Relaxed structures from a DFT study of P at the Σ9 (114)[1-10] symmetric tilt grain boundary in bcc W

They can include metastable forms and reference structures, such as a clean host or a free molecule. Learned potentials proposed many of the starting structures, and made any amorphous part.

A slab (PW136), relaxed in r2SCAN with the first 16 atoms held:
137
Lattice="8.9633 0 0 0 9.507 0 0 0 37.62" pbc="T T F"
W 1.118 1.803 18.178
W 5.6 1.803 18.178
W 3.359 6.556 18.178
W 7.84 6.556 18.178
W 3.359 2.422 19.539
W 7.84 2.422 19.539
W 1.118 7.175 19.539
W 5.6 7.175 19.539
W 1.118 4.515 19.801
W 5.6 4.515 19.801
W 3.359 9.269 19.801
W 7.84 9.269 19.801
W 1.118 1.886 20.932
W 5.6 1.886 20.932
W 3.359 6.64 20.932
W 7.84 6.64 20.932
P 1.111 1.981 5.412
W 3.289 2.36 6.47
W 7.894 2.358 6.471
W 1.109 7.102 6.506
W 5.592 7.132 6.512
W 1.112 0.107 7.093
W 5.595 0.181 7.156
W 3.376 4.888 7.155
W 7.814 4.888 7.154
W 1.113 2.893 7.817
W 5.595 2.861 7.775
W 3.354 7.606 7.789
W 7.837 7.606 7.789
W 3.348 0.742 8.513
W 7.843 0.742 8.513
W 1.114 5.514 8.519
W 5.596 5.512 8.512
W 3.368 3.422 9.314
W 7.825 3.422 9.314
W 1.114 8.165 9.334
W 5.596 8.18 9.32
W 1.114 1.288 10.041
W 5.596 1.301 10.053
W 3.359 6.054 10.057
W 7.832 6.053 10.057
W 1.115 3.926 10.797
W 5.596 3.927 10.802
W 3.353 8.68 10.798
W 7.839 8.68 10.797
W 3.354 1.803 11.532
W 7.838 1.803 11.531
W 1.114 6.559 11.535
W 5.596 6.561 11.534
W 3.354 4.451 12.289
W 7.839 4.451 12.288
W 1.115 9.204 12.297
W 5.596 9.206 12.289
W 1.116 2.341 13.04
W 5.598 2.344 13.044
W 3.357 7.097 13.045
W 7.837 7.097 13.045
W 3.357 0.229 13.773
W 7.839 0.229 13.773
W 1.117 4.981 13.777
W 5.598 4.982 13.775
W 3.357 2.862 14.519
W 7.839 2.862 14.52
W 1.116 7.615 14.52
W 5.598 7.617 14.521
W 1.116 0.738 15.264
W 5.597 0.737 15.262
W 3.358 5.491 15.262
W 7.837 5.491 15.262
W 1.116 3.4 16.027
W 5.598 3.401 16.027
W 3.357 8.154 16.029
W 7.838 8.154 16.029
W 3.357 1.265 16.786
W 7.839 1.265 16.787
W 1.116 6.018 16.789
W 5.598 6.018 16.787
W 3.359 3.976 17.465
W 7.84 3.976 17.465
W 1.118 8.73 17.467
W 5.599 8.731 17.468
W 3.359 4.044 21.601
W 7.84 4.044 21.601
W 1.118 8.797 21.601
W 5.6 8.797 21.601
W 3.358 1.349 22.343
W 7.84 1.349 22.343
W 1.117 6.102 22.343
W 5.599 6.102 22.344
W 1.117 3.485 23.084
W 5.599 3.485 23.084
W 3.358 8.238 23.084
W 7.84 8.238 23.084
W 1.118 0.824 23.85
W 5.6 0.824 23.85
W 3.359 5.578 23.85
W 7.84 5.578 23.851
W 3.358 2.948 24.574
W 7.84 2.948 24.574
W 1.118 7.702 24.574
W 5.599 7.702 24.574
W 3.358 0.308 25.32
W 7.839 0.308 25.32
W 1.117 5.061 25.32
W 5.599 5.061 25.32
W 1.116 2.42 26.071
W 5.598 2.42 26.071
W 3.357 7.173 26.071
W 7.839 7.173 26.071
W 3.357 4.537 26.821
W 7.839 4.537 26.821
W 1.117 9.29 26.821
W 5.598 9.29 26.821
W 3.357 1.912 27.556
W 7.838 1.912 27.556
W 1.116 6.666 27.556
W 5.598 6.666 27.556
W 1.117 4.037 28.29
W 5.598 4.037 28.29
W 3.358 8.79 28.29
W 7.839 8.79 28.29
W 1.116 1.366 29.101
W 5.598 1.366 29.101
W 3.357 6.12 29.101
W 7.838 6.12 29.101
W 3.357 3.467 29.841
W 7.839 3.467 29.841
W 1.117 8.22 29.841
W 5.598 8.22 29.841
W 3.355 0.738 30.454
W 7.837 0.738 30.454
W 1.114 5.492 30.454
W 5.596 5.492 30.454
W 1.114 2.982 31.109
W 5.595 2.982 31.109
W 3.355 7.735 31.109
W 7.836 7.735 31.109

A slab (PW135), relaxed in r2SCAN with the first 16 atoms held:
136
Lattice="8.9633 0 0 0 9.507 0 0 0 37.62" pbc="T T F"
W 1.118 1.803 18.178
W 5.6 1.803 18.178
W 3.359 6.556 18.178
W 7.84 6.556 18.178
W 3.359 2.422 19.539
W 7.84 2.422 19.539
W 1.118 7.175 19.539
W 5.6 7.175 19.539
W 1.118 4.515 19.801
W 5.6 4.515 19.801
W 3.359 9.269 19.801
W 7.84 9.269 19.801
W 1.118 1.886 20.932
W 5.6 1.886 20.932
W 3.359 6.64 20.932
W 7.84 6.64 20.932
W 3.351 2.369 6.506
W 7.832 2.369 6.506
W 1.109 7.122 6.506
W 5.591 7.122 6.506
W 1.113 0.128 7.16
W 5.594 0.128 7.16
W 3.353 4.882 7.16
W 7.835 4.882 7.16
W 1.114 2.858 7.776
W 5.596 2.858 7.776
W 3.355 7.611 7.777
W 7.836 7.611 7.777
W 3.354 0.755 8.511
W 7.836 0.755 8.511
W 1.114 5.508 8.512
W 5.595 5.508 8.512
W 3.356 3.424 9.323
W 7.838 3.424 9.323
W 1.115 8.178 9.323
W 5.597 8.178 9.323
W 1.114 1.3 10.057
W 5.596 1.3 10.057
W 3.355 6.054 10.057
W 7.836 6.054 10.057
W 1.115 3.927 10.8
W 5.597 3.927 10.8
W 3.356 8.681 10.8
W 7.837 8.681 10.8
W 3.355 1.804 11.535
W 7.837 1.804 11.535
W 1.114 6.558 11.535
W 5.596 6.558 11.535
W 3.356 4.452 12.291
W 7.838 4.452 12.291
W 1.115 9.206 12.291
W 5.597 9.206 12.291
W 1.116 2.344 13.045
W 5.598 2.344 13.045
W 3.357 7.098 13.045
W 7.839 7.098 13.045
W 3.358 0.229 13.774
W 7.839 0.229 13.774
W 1.117 4.983 13.774
W 5.598 4.983 13.774
W 3.357 2.863 14.521
W 7.839 2.863 14.521
W 1.116 7.616 14.522
W 5.598 7.616 14.522
W 1.116 0.737 15.263
W 5.598 0.737 15.263
W 3.357 5.491 15.263
W 7.838 5.491 15.263
W 1.116 3.4 16.029
W 5.598 3.4 16.029
W 3.357 8.154 16.03
W 7.839 8.154 16.03
W 3.357 1.265 16.786
W 7.839 1.265 16.786
W 1.116 6.018 16.787
W 5.598 6.018 16.787
W 3.358 3.977 17.466
W 7.841 3.977 17.466
W 1.118 8.731 17.468
W 5.6 8.73 17.467
W 3.359 4.046 21.599
W 7.841 4.045 21.598
W 1.119 8.801 21.596
W 5.6 8.799 21.601
W 3.358 1.352 22.344
W 7.84 1.351 22.344
W 1.118 6.106 22.349
W 5.599 6.103 22.345
W 1.118 3.488 23.083
W 5.599 3.485 23.082
W 3.36 8.242 23.08
W 7.838 8.242 23.079
W 5.6 0.827 23.85
W 3.361 5.579 23.848
W 7.838 5.58 23.848
W 1.118 0.826 23.852
W 3.36 2.951 24.573
W 7.839 2.951 24.573
W 1.118 7.704 24.564
W 5.599 7.706 24.571
W 3.355 0.312 25.323
W 7.843 0.311 25.323
W 1.117 5.061 25.333
W 5.599 5.064 25.32
W 1.117 2.425 26.073
W 5.598 2.425 26.074
W 3.355 7.177 26.065
W 7.842 7.177 26.064
W 3.354 4.539 26.816
W 7.843 4.538 26.817
W 1.117 9.298 26.825
W 5.598 9.292 26.822
W 1.116 6.685 27.549
W 3.361 1.923 27.56
W 7.835 1.923 27.56
W 5.598 6.664 27.551
W 1.115 4.029 28.304
W 5.598 4.041 28.286
W 3.36 8.793 28.293
W 7.837 8.792 28.293
W 1.116 1.339 29.077
W 5.597 1.363 29.107
W 3.352 6.13 29.091
W 7.845 6.131 29.09
W 3.403 3.463 29.828
W 7.79 3.46 29.831
W 5.598 8.228 29.84
W 1.117 8.213 29.851
W 5.596 5.507 30.447
W 1.114 5.59 30.407
W 3.359 0.706 30.453
W 7.838 0.704 30.452
P 1.114 3.147 30.821
W 5.594 2.999 31.105
W 3.378 7.727 31.11
W 7.821 7.723 31.11

A slab (PW136), relaxed in r2SCAN with the first 16 atoms held:
137
Lattice="8.9633 0 0 0 9.507 0 0 0 37.62" pbc="T T F"
W 1.118 1.803 18.178
W 5.6 1.803 18.178
W 3.359 6.556 18.178
W 7.84 6.556 18.178
W 3.359 2.422 19.539
W 7.84 2.422 19.539
W 1.118 7.175 19.539
W 5.6 7.175 19.539
W 1.118 4.515 19.801
W 5.6 4.515 19.801
W 3.359 9.269 19.801
W 7.84 9.269 19.801
W 1.118 1.886 20.932
W 5.6 1.886 20.932
W 3.359 6.64 20.932
W 7.84 6.64 20.932
P 3.357 9.315 5.987
W 3.354 2.279 6.507
W 7.835 2.309 6.503
W 1.077 7.146 6.497
W 5.623 7.148 6.495
W 1.124 0.184 7.114
W 5.586 0.185 7.115
W 7.838 4.898 7.131
W 3.354 4.864 7.165
W 1.101 2.862 7.785
W 5.609 2.864 7.784
W 3.355 7.558 7.805
W 7.835 7.625 7.767
W 3.356 0.744 8.543
W 7.837 0.764 8.533
W 1.106 5.508 8.498
W 5.604 5.508 8.498
W 3.357 3.427 9.305
W 7.839 3.431 9.312
W 1.111 8.175 9.328
W 5.6 8.176 9.327
W 7.836 6.054 10.047
W 1.111 1.295 10.054
W 5.6 1.296 10.054
W 3.355 6.045 10.066
W 1.114 3.931 10.793
W 5.599 3.932 10.792
W 3.356 8.67 10.803
W 7.837 8.679 10.794
W 3.355 1.8 11.531
W 7.837 1.807 11.536
W 1.112 6.557 11.53
W 5.599 6.558 11.53
W 3.356 4.451 12.289
W 7.838 4.452 12.288
W 1.116 9.206 12.293
W 5.596 9.206 12.293
W 1.116 2.343 13.044
W 5.597 2.343 13.044
W 3.357 7.098 13.042
W 7.838 7.098 13.04
W 3.357 0.229 13.776
W 7.839 0.229 13.776
W 1.116 4.982 13.774
W 5.598 4.982 13.774
W 3.357 2.862 14.519
W 7.838 2.864 14.52
W 1.116 7.616 14.52
W 5.598 7.617 14.52
W 1.115 0.74 15.263
W 5.597 0.74 15.263
W 3.356 5.491 15.263
W 7.838 5.492 15.262
W 1.115 3.401 16.028
W 5.598 3.401 16.028
W 3.356 8.154 16.028
W 7.838 8.155 16.028
W 3.357 1.265 16.786
W 7.838 1.265 16.787
W 1.116 6.019 16.788
W 5.598 6.019 16.787
W 3.358 3.976 17.465
W 7.84 3.977 17.465
W 1.117 8.73 17.467
W 5.599 8.73 17.468
W 3.359 4.044 21.601
W 7.84 4.044 21.601
W 1.118 8.797 21.601
W 5.6 8.797 21.601
W 3.358 1.349 22.344
W 7.839 1.349 22.344
W 1.117 6.102 22.344
W 5.599 6.102 22.344
W 1.117 3.485 23.084
W 5.599 3.485 23.084
W 3.358 8.238 23.084
W 7.839 8.238 23.084
W 1.118 0.824 23.851
W 5.6 0.824 23.851
W 3.359 5.578 23.851
W 7.84 5.578 23.851
W 3.358 2.948 24.574
W 7.84 2.948 24.574
W 1.118 7.702 24.574
W 5.599 7.702 24.574
W 3.358 0.308 25.321
W 7.839 0.308 25.321
W 1.117 5.061 25.321
W 5.599 5.061 25.321
W 1.116 2.419 26.072
W 5.598 2.419 26.072
W 3.357 7.173 26.071
W 7.839 7.173 26.071
W 3.357 4.537 26.822
W 7.839 4.537 26.822
W 1.116 9.29 26.822
W 5.598 9.29 26.822
W 3.357 1.912 27.557
W 7.838 1.912 27.557
W 1.116 6.665 27.557
W 5.597 6.665 27.557
W 1.117 4.037 28.29
W 5.598 4.037 28.29
W 3.358 8.79 28.29
W 7.839 8.79 28.29
W 1.116 1.366 29.101
W 5.597 1.366 29.101
W 3.357 6.119 29.101
W 7.838 6.119 29.101
W 3.357 3.467 29.841
W 7.839 3.467 29.841
W 1.116 8.22 29.841
W 5.598 8.22 29.841
W 3.355 0.738 30.454
W 7.836 0.738 30.454
W 1.114 5.492 30.454
W 5.596 5.491 30.454
W 1.114 2.981 31.109
W 5.595 2.981 31.109
W 3.355 7.735 31.11
W 7.836 7.735 31.109
